Relaxed structures from a DFT study of the C vacancy at the C core of the Lomer edge dislocation in SiC (F-43m)

They can include metastable forms and reference structures, such as a clean host or a free molecule. Learned potentials proposed many of the starting structures, and made any amorphous part.

The defect in the dipole's cell (C279Si280, charge +2), relaxed in r2SCAN:
559
Lattice="15.3561 -15.482 -1.5404 15.3562 15.482 1.5401 0 0 12.3218" pbc="T T T"
C 13.96 -12.693 -0.034
C 17.023 -12.691 0.011
Si 15.753 -9.387 0.002
Si 18.835 -9.431 0.004
Si 12.741 -9.32 -0.002
Si 9.729 -9.21 0
C 20.431 -8.352 0.002
C 14.278 -8.267 0.001
C 17.315 -8.303 0.002
C 8.188 -8.198 0
C 11.273 -8.214 0
Si 6.644 -5.158 0.001
Si 9.723 -5.162 0.001
Si 12.731 -5.071 0.001
Si 15.726 -4.988 0.001
Si 18.81 -4.949 0.001
Si 21.944 -4.892 0.001
Si 25.086 -4.909 0.001
C 8.183 -4.176 0.001
C 5.17 -4.051 0.001
C 11.193 -4.06 0.001
C 14.161 -3.907 0.001
C 17.209 -3.861 0.001
C 20.328 -3.794 0.001
C 26.714 -3.817 0.001
C 23.52 -3.706 0.001
Si 7.039 -1.037 0.001
Si 9.339 -1.04 0.001
Si 28.326 -0.79 0.001
Si 4.187 -0.667 0.001
Si 12.199 -0.679 0.001
Si 15.248 -0.584 0.001
Si 18.349 -0.517 0.001
Si 1.128 -0.441 0.001
Si 21.535 -0.367 0.001
Si 25.405 -0.444 0.001
Si 15.434 -13.737 0.086
C 15.08 -14.905 1.522
Si 14.095 -11.563 1.548
C 18.772 -10.551 1.546
C 15.674 -10.489 1.541
C 12.687 -10.392 1.531
Si 8.185 -7.183 1.54
Si 11.271 -7.188 1.54
Si 14.284 -7.194 1.541
Si 17.322 -7.189 1.543
Si 20.428 -7.204 1.543
Si 23.531 -7.218 1.543
C 6.637 -6.174 1.54
C 9.733 -6.179 1.541
C 12.775 -6.121 1.541
C 15.784 -6.084 1.541
C 18.862 -6.076 1.542
C 21.979 -6.041 1.543
Si 8.184 -3.174 1.542
Si 5.245 -3.011 1.541
Si 11.122 -3.017 1.541
Si 14.037 -2.822 1.542
Si 17.089 -2.759 1.542
Si 20.24 -2.671 1.542
Si 23.491 -2.563 1.547
C 6.766 -2.044 1.542
C 9.6 -2.049 1.541
C 12.443 -1.76 1.541
C 3.921 -1.743 1.538
C 15.461 -1.671 1.541
C 18.554 -1.613 1.541
C 21.76 -1.487 1.542
Si 6.258 1.44 1.543
Si 10.147 1.431 1.542
Si 13.33 1.595 1.541
Si 16.418 1.66 1.542
Si 19.438 1.757 1.542
Si 22.255 2.085 1.543
Si 24.839 2.078 1.546
C 8.182 2.408 1.542
C 4.798 2.665 1.544
C 11.596 2.654 1.541
C 14.764 2.756 1.541
C 17.817 2.828 1.541
C 20.703 3.046 1.541
C 26.407 3.031 1.538
C 23.554 3.315 1.54
Si 6.622 5.946 1.542
Si 9.75 5.939 1.542
Si 12.902 6.035 1.541
Si 15.983 6.083 1.541
Si 18.992 6.163 1.541
Si 22 6.275 1.541
C 8.183 7.106 1.542
C 11.295 7.125 1.541
C 14.415 7.178 1.541
C 17.452 7.22 1.541
C 20.458 7.277 1.541
Si 18.988 10.421 1.541
Si 12.895 10.516 1.541
Si 15.995 10.492 1.541
C 14.502 11.623 1.541
C 17.55 11.597 1.541
Si 17.15 -11.601 1.564
Si 26.749 -2.738 1.562
C 28.464 -1.672 1.572
C 25.278 -1.51 1.552
Si 3.102 1.621 1.554
Si 27.676 1.752 1.556
Si 15.33 -13.801 3.092
C 13.921 -12.656 3.078
C 16.979 -12.719 3.082
Si 15.749 -9.389 3.085
Si 18.832 -9.432 3.086
Si 12.74 -9.324 3.079
Si 9.727 -9.21 3.08
C 20.431 -8.351 3.083
C 14.275 -8.268 3.08
C 17.313 -8.304 3.082
C 8.187 -8.198 3.08
C 11.272 -8.216 3.078
Si 6.646 -5.159 3.081
Si 9.724 -5.163 3.081
Si 12.731 -5.072 3.082
Si 15.726 -4.988 3.082
Si 18.812 -4.948 3.082
Si 21.949 -4.889 3.084
Si 25.095 -4.902 3.09
C 8.185 -4.177 3.081
C 5.172 -4.052 3.08
C 11.194 -4.06 3.082
C 14.161 -3.908 3.082
C 17.21 -3.861 3.082
C 20.331 -3.794 3.082
C 26.724 -3.816 3.097
C 23.526 -3.705 3.086
Si 7.042 -1.038 3.083
Si 9.34 -1.04 3.082
Si 4.19 -0.67 3.084
Si 12.199 -0.679 3.082
Si 1.145 -0.574 3.091
Si 15.249 -0.584 3.082
Si 18.351 -0.516 3.082
Si 28.716 -0.52 3.086
Si 21.541 -0.366 3.083
Si 25.518 -0.374 3.088
C 5.902 0.382 3.081
C 10.479 0.376 3.082
C 2.809 0.527 3.081
C 13.577 0.514 3.082
C 16.664 0.575 3.082
C 19.761 0.67 3.082
C 27.329 0.669 3.078
C 22.723 1.064 3.081
C 24.359 1.062 3.082
Si 8.189 3.576 3.083
Si 4.921 3.769 3.087
Si 11.469 3.758 3.082
Si 14.609 3.848 3.082
Si 17.657 3.917 3.082
Si 20.607 4.1 3.082
Si 26.48 4.093 3.08
Si 23.543 4.285 3.081
C 6.598 4.786 3.083
C 9.777 4.78 3.082
C 12.97 4.921 3.082
C 16.066 4.993 3.082
C 19.053 5.108 3.081
C 22.014 5.267 3.08
C 25.078 5.262 3.079
Si 11.287 8.268 3.083
Si 14.404 8.285 3.082
Si 17.441 8.287 3.081
Si 20.454 8.3 3.08
C 9.728 9.435 3.085
C 12.857 9.404 3.082
C 15.938 9.405 3.081
C 18.945 9.373 3.079
Si 14.622 12.712 3.075
Si 17.675 12.697 3.061
C 16.224 13.881 3.057
C 15.075 -14.905 4.622
Si 14.076 -11.558 4.622
Si 17.132 -11.62 4.622
C 18.762 -10.558 4.622
C 15.666 -10.49 4.622
C 12.677 -10.38 4.622
Si 8.185 -7.184 4.621
Si 11.273 -7.192 4.622
Si 14.284 -7.195 4.622
Si 17.322 -7.188 4.622
Si 20.43 -7.202 4.623
Si 23.535 -7.216 4.624
C 6.638 -6.175 4.621
C 9.734 -6.182 4.621
C 12.775 -6.122 4.622
C 15.784 -6.084 4.622
C 18.863 -6.075 4.622
C 21.982 -6.04 4.623
Si 8.188 -3.175 4.622
Si 5.253 -3.014 4.622
Si 11.124 -3.018 4.622
Si 14.039 -2.822 4.622
Si 17.091 -2.759 4.622
Si 20.247 -2.668 4.622
Si 26.819 -2.674 4.626
Si 23.523 -2.545 4.624
C 6.772 -2.046 4.622
C 9.603 -2.049 4.622
C 3.932 -1.751 4.621
C 12.445 -1.76 4.622
C 15.463 -1.672 4.622
C 18.556 -1.613 4.622
C 28.532 -1.611 4.619
C 21.767 -1.483 4.622
C 25.313 -1.486 4.622
Si 6.247 1.439 4.623
Si 10.146 1.432 4.622
Si 3.065 1.606 4.626
Si 13.329 1.596 4.622
Si 16.417 1.661 4.622
Si 19.436 1.757 4.622
Si 27.648 1.757 4.625
Si 22.251 2.084 4.622
Si 24.829 2.083 4.624
C 8.181 2.408 4.622
C 4.784 2.658 4.622
C 11.596 2.654 4.622
C 14.763 2.757 4.622
C 17.815 2.829 4.622
C 20.7 3.047 4.622
C 26.387 3.042 4.621
C 23.543 3.319 4.621
Si 6.621 5.946 4.624
Si 9.75 5.94 4.623
Si 12.903 6.036 4.622
Si 15.983 6.084 4.622
Si 18.991 6.163 4.621
Si 21.999 6.275 4.621
C 8.183 7.106 4.624
C 11.295 7.126 4.623
C 14.415 7.178 4.622
C 17.452 7.221 4.621
C 20.457 7.278 4.62
Si 18.988 10.424 4.614
Si 12.904 10.522 4.624
Si 15.997 10.497 4.619
C 14.511 11.63 4.619
C 17.551 11.605 4.607
Si 15.33 -13.801 6.152
C 13.921 -12.656 6.166
C 16.979 -12.719 6.161
Si 15.749 -9.389 6.159
Si 18.832 -9.432 6.158
Si 12.74 -9.324 6.164
Si 9.727 -9.21 6.163
C 20.431 -8.352 6.161
C 14.275 -8.268 6.163
C 17.313 -8.304 6.161
C 8.186 -8.197 6.163
C 11.272 -8.216 6.165
Si 6.649 -5.161 6.162
Si 9.726 -5.164 6.162
Si 12.733 -5.072 6.162
Si 15.728 -4.988 6.162
Si 18.814 -4.948 6.162
Si 21.956 -4.884 6.162
Si 25.11 -4.887 6.162
C 8.187 -4.178 6.162
C 5.177 -4.055 6.162
C 11.195 -4.061 6.162
C 14.162 -3.908 6.162
C 17.212 -3.861 6.162
C 20.335 -3.793 6.162
C 26.745 -3.794 6.162
C 23.537 -3.697 6.162
Si 7.042 -1.038 6.162
Si 9.34 -1.04 6.162
Si 4.188 -0.672 6.162
Si 12.2 -0.679 6.162
Si 1.139 -0.577 6.162
Si 15.249 -0.584 6.162
Si 18.351 -0.516 6.162
Si 28.734 -0.515 6.162
Si 21.543 -0.365 6.162
Si 25.53 -0.368 6.162
C 5.901 0.38 6.162
C 10.479 0.376 6.162
C 2.805 0.521 6.162
C 13.577 0.514 6.162
C 16.664 0.575 6.162
C 19.761 0.67 6.162
C 27.33 0.67 6.162
C 22.723 1.066 6.162
C 24.359 1.064 6.162
Si 8.187 3.575 6.162
Si 4.913 3.765 6.162
Si 11.469 3.758 6.162
Si 14.609 3.849 6.162
Si 17.657 3.917 6.162
Si 20.605 4.1 6.162
Si 26.475 4.098 6.162
Si 23.539 4.287 6.162
C 6.595 4.783 6.162
C 9.777 4.78 6.162
C 12.971 4.921 6.162
C 16.066 4.993 6.162
C 19.052 5.11 6.162
C 22.01 5.27 6.162
C 25.073 5.266 6.162
Si 11.292 8.271 6.163
Si 14.406 8.287 6.162
Si 17.442 8.289 6.16
Si 20.454 8.301 6.159
C 9.734 9.437 6.167
C 12.862 9.406 6.163
C 15.941 9.407 6.16
C 18.946 9.376 6.157
Si 14.639 12.724 6.163
Si 17.695 12.668 6.161
C 16.269 13.821 6.161
C 15.08 -14.905 7.721
Si 14.095 -11.563 7.696
Si 17.15 -11.602 7.68
C 18.772 -10.551 7.698
C 15.674 -10.489 7.703
C 12.687 -10.392 7.713
Si 8.185 -7.183 7.703
Si 11.272 -7.188 7.703
Si 14.285 -7.194 7.702
Si 17.323 -7.188 7.701
Si 20.43 -7.203 7.7
Si 23.535 -7.216 7.699
C 6.638 -6.174 7.704
C 9.734 -6.179 7.703
C 12.776 -6.121 7.703
C 15.785 -6.083 7.702
C 18.864 -6.075 7.702
C 21.982 -6.04 7.7
Si 8.188 -3.175 7.702
Si 5.253 -3.013 7.702
Si 11.124 -3.018 7.702
Si 14.039 -2.822 7.702
Si 17.092 -2.759 7.702
Si 20.247 -2.668 7.702
Si 26.819 -2.675 7.698
Si 23.523 -2.545 7.7
C 6.772 -2.046 7.702
C 9.603 -2.049 7.702
C 3.932 -1.751 7.703
C 12.445 -1.76 7.702
C 15.463 -1.672 7.702
C 18.556 -1.613 7.702
C 28.532 -1.611 7.705
C 21.767 -1.484 7.702
C 25.313 -1.486 7.702
Si 6.247 1.439 7.701
Si 10.146 1.432 7.702
Si 3.065 1.606 7.698
Si 13.329 1.596 7.702
Si 16.417 1.661 7.702
Si 19.436 1.757 7.702
Si 27.648 1.757 7.698
Si 22.251 2.084 7.702
Si 24.829 2.083 7.7
C 8.182 2.408 7.702
C 4.784 2.658 7.702
C 11.596 2.654 7.702
C 14.763 2.757 7.702
C 17.815 2.829 7.702
C 20.7 3.047 7.702
C 26.387 3.042 7.703
C 23.543 3.319 7.703
Si 6.621 5.945 7.701
Si 9.751 5.94 7.702
Si 12.904 6.037 7.702
Si 15.984 6.085 7.702
Si 18.991 6.165 7.702
Si 21.998 6.277 7.703
C 8.183 7.105 7.702
C 11.297 7.126 7.702
C 14.417 7.179 7.702
C 17.452 7.223 7.702
C 20.456 7.281 7.703
Si 18.996 10.416 7.702
Si 12.909 10.53 7.702
Si 16.001 10.496 7.702
C 14.516 11.627 7.702
C 17.565 11.585 7.702
Si 15.435 -13.739 9.159
C 17.023 -12.692 9.233
Si 15.753 -9.387 9.241
Si 18.835 -9.431 9.239
Si 12.741 -9.32 9.245
Si 9.729 -9.21 9.244
C 20.432 -8.351 9.241
C 14.278 -8.267 9.243
C 17.316 -8.303 9.242
C 8.188 -8.198 9.244
C 11.273 -8.214 9.244
Si 6.645 -5.159 9.244
Si 9.724 -5.162 9.243
Si 12.732 -5.072 9.243
Si 15.727 -4.988 9.242
Si 18.812 -4.949 9.242
Si 21.949 -4.889 9.239
Si 25.095 -4.903 9.234
C 8.184 -4.176 9.243
C 5.172 -4.051 9.244
C 11.194 -4.06 9.243
C 14.161 -3.908 9.242
C 17.211 -3.861 9.242
C 20.331 -3.794 9.242
C 26.724 -3.816 9.227
C 23.526 -3.705 9.238
Si 7.041 -1.038 9.242
Si 9.34 -1.041 9.242
Si 4.189 -0.67 9.24
Si 12.2 -0.679 9.242
Si 1.145 -0.574 9.233
Si 15.249 -0.584 9.242
Si 18.351 -0.516 9.242
Si 28.716 -0.52 9.237
Si 21.541 -0.366 9.241
Si 25.518 -0.374 9.235
C 5.902 0.382 9.243
C 10.479 0.376 9.242
C 2.808 0.527 9.244
C 13.577 0.514 9.242
C 16.664 0.575 9.242
C 19.761 0.67 9.242
C 27.329 0.669 9.245
C 22.723 1.064 9.243
C 24.359 1.062 9.242
Si 8.189 3.576 9.241
Si 4.921 3.769 9.237
Si 11.469 3.758 9.242
Si 14.609 3.848 9.242
Si 17.657 3.917 9.242
Si 20.607 4.1 9.242
Si 26.48 4.093 9.244
Si 23.543 4.286 9.243
C 6.598 4.785 9.241
C 9.777 4.779 9.242
C 12.971 4.921 9.242
C 16.067 4.993 9.242
C 19.053 5.109 9.242
C 22.013 5.269 9.243
C 25.078 5.262 9.245
Si 11.292 8.271 9.241
Si 14.406 8.287 9.243
Si 17.442 8.289 9.244
Si 20.454 8.301 9.245
C 9.734 9.437 9.238
C 12.862 9.406 9.241
C 15.941 9.407 9.245
C 18.946 9.376 9.247
Si 14.639 12.724 9.242
Si 17.695 12.668 9.243
C 16.269 13.821 9.243
C 13.961 -12.693 9.277
Si 14.097 -11.553 10.783
Si 17.155 -11.596 10.783
C 18.775 -10.551 10.783
C 15.678 -10.487 10.783
C 12.689 -10.387 10.783
Si 8.185 -7.183 10.783
Si 11.271 -7.187 10.783
Si 14.285 -7.193 10.783
Si 17.322 -7.188 10.782
Si 20.428 -7.204 10.782
Si 23.532 -7.218 10.781
C 6.637 -6.174 10.783
C 9.733 -6.178 10.783
C 12.776 -6.12 10.783
C 15.785 -6.083 10.783
C 18.862 -6.076 10.782
C 21.979 -6.041 10.781
Si 8.184 -3.173 10.783
Si 5.245 -3.01 10.783
Si 11.122 -3.017 10.783
Si 14.038 -2.822 10.783
Si 17.089 -2.759 10.782
Si 20.24 -2.671 10.782
Si 26.75 -2.737 10.762
Si 23.491 -2.563 10.776
C 6.766 -2.044 10.783
C 9.6 -2.049 10.783
C 12.443 -1.76 10.783
C 3.921 -1.742 10.786
C 15.462 -1.671 10.783
C 28.464 -1.672 10.751
C 18.554 -1.613 10.783
C 21.76 -1.487 10.782
C 25.278 -1.51 10.772
Si 6.258 1.44 10.781
Si 10.147 1.431 10.782
Si 3.102 1.621 10.77
Si 13.33 1.596 10.782
Si 16.418 1.66 10.782
Si 19.438 1.757 10.782
Si 27.676 1.752 10.768
Si 22.255 2.085 10.78
Si 24.839 2.078 10.777
C 8.182 2.408 10.782
C 4.798 2.664 10.78
C 11.596 2.654 10.783
C 14.764 2.756 10.783
C 17.817 2.828 10.783
C 20.703 3.047 10.783
C 26.407 3.031 10.786
C 23.553 3.315 10.784
Si 6.622 5.946 10.781
Si 9.751 5.94 10.782
Si 12.903 6.036 10.782
Si 15.984 6.084 10.783
Si 18.992 6.163 10.783
Si 22 6.276 10.783
C 8.184 7.106 10.781
C 11.296 7.126 10.782
C 14.416 7.178 10.783
C 17.452 7.221 10.783
C 20.458 7.278 10.784
Si 18.988 10.424 10.79
Si 12.903 10.522 10.781
Si 15.997 10.497 10.785
C 14.511 11.63 10.785
C 17.551 11.605 10.797
C 5.901 0.385 12.323
C 10.478 0.376 12.323
C 13.576 0.514 12.323
C 2.823 0.558 12.323
C 16.664 0.574 12.323
C 19.76 0.669 12.323
C 27.396 0.705 12.323
C 22.717 1.065 12.323
C 24.358 1.061 12.323
Si 8.19 3.576 12.323
Si 4.925 3.771 12.323
Si 11.469 3.758 12.323
Si 14.609 3.848 12.323
Si 17.658 3.916 12.323
Si 20.609 4.099 12.323
Si 26.486 4.094 12.323
Si 23.546 4.285 12.323
C 6.599 4.786 12.323
C 9.777 4.779 12.323
C 12.971 4.92 12.323
C 16.067 4.992 12.323
C 19.054 5.108 12.323
C 22.016 5.267 12.323
C 25.082 5.261 12.323
Si 11.288 8.268 12.322
Si 14.404 8.285 12.323
Si 17.441 8.287 12.323
Si 20.454 8.3 12.324
C 9.729 9.435 12.32
C 12.857 9.404 12.322
C 15.938 9.405 12.324
C 18.945 9.373 12.325
Si 14.622 12.712 12.329
Si 17.675 12.697 12.343
C 16.224 13.88 12.347
